Relaxed point defects in CuAu3Ti4 (P4mm)

Each is one defect in a periodic cell, named by the atoms that it adds and removes. Nearby atoms may have rearranged, and its site needn't be the most stable one. Unless it was free, the lattice is the bulk crystal's, which may come from another functional.

One Cu vacancy (Au24Cu7Ti32), relaxed in r2SCAN:
63
Lattice="0 9.2601 -6.0472 9.2601 0 -6.0472 0 -9.2601 -6.0472" pbc="T T T"
Ti 6.988 0 -15.963
Ti 6.954 -2.306 -14.274
Ti 4.639 0 -14.331
Ti 6.954 2.306 -14.274
Au 6.946 -4.63 -12.87
Au 4.63 -2.314 -12.87
Au 2.319 0 -12.877
Au 4.63 2.314 -12.87
Au 6.946 4.63 -12.87
Au 6.921 0 -12.845
Cu 4.63 -4.63 -11.292
Cu 4.609 0 -11.283
Cu 4.63 4.63 -11.292
Au 6.956 -6.956 -11.246
Au 2.304 -2.304 -11.246
Au 6.937 -2.323 -11.232
Au 2.304 2.304 -11.246
Au 6.937 2.323 -11.232
Au 6.956 6.956 -11.246
Ti 4.638 -6.944 -9.909
Ti 2.316 -4.622 -9.909
Ti 6.944 -4.638 -9.909
Ti 0 -2.272 -9.916
Ti 4.622 -2.316 -9.909
Ti 2.272 0 -9.916
Ti 6.942 0 -9.914
Ti 0 2.272 -9.916
Ti 4.622 2.316 -9.909
Ti 2.316 4.622 -9.909
Ti 6.944 4.638 -9.909
Ti 4.638 6.944 -9.909
Ti 0 -4.621 -8.284
Ti 4.63 -4.63 -8.273
Ti 4.621 0 -8.284
Ti 0 4.621 -8.284
Ti 4.63 4.63 -8.273
Ti 2.315 -6.945 -8.225
Ti 2.306 -2.306 -8.226
Ti 6.945 -2.315 -8.225
Ti 0 0 -8.172
Ti 2.306 2.306 -8.226
Ti 6.945 2.315 -8.225
Ti 2.315 6.945 -8.225
Au 0 -6.941 -6.83
Au 2.314 -4.63 -6.823
Au 0 -2.339 -6.798
Au 4.63 -2.314 -6.823
Au 2.339 0 -6.798
Au 6.941 0 -6.83
Au 0 2.339 -6.798
Au 4.63 2.314 -6.823
Au 2.314 4.63 -6.823
Au 0 6.941 -6.83
Cu 0 -4.651 -5.236
Au 2.323 -2.323 -5.185
Cu 0 0 -5.247
Cu 4.651 0 -5.236
Au 2.323 2.323 -5.185
Cu 0 4.651 -5.236
Ti 0 -2.318 -3.867
Ti 2.318 0 -3.867
Ti 0 2.318 -3.867
Ti 0 0 -2.233
